Relaxed crystal structures

Ge2Te3 (C2/c), relaxed in r2SCAN:
{"group": "C2/c", "cell": {"a": 7.903, "b": 12.234, "c": 15.309, "beta": 101.71}, "sites": [["Ge", "8f", 0.0204, 0.4048, 0.3306], ["Ge", "8f", 0.864, 0.7265, 0.2766], ["Te", "8f", 0.3769, 0.0688, 0.3938], ["Te", "8f", 0.8768, 0.2246, 0.3676], ["Te", "8f", 0.8534, 0.8931, 0.3813]]}

Sn2Te5 (R-3m), relaxed in r2SCAN:
{"group": "R-3m", "cell": {"a": 4.336, "c": 43.585}, "sites": [["Te", "3a", 0, 0, 0], ["Sn", "6c", 0, 0, 0.2422], ["Te", "6c", 0, 0, 0.1278], ["Te", "6c", 0, 0, 0.3758]]}
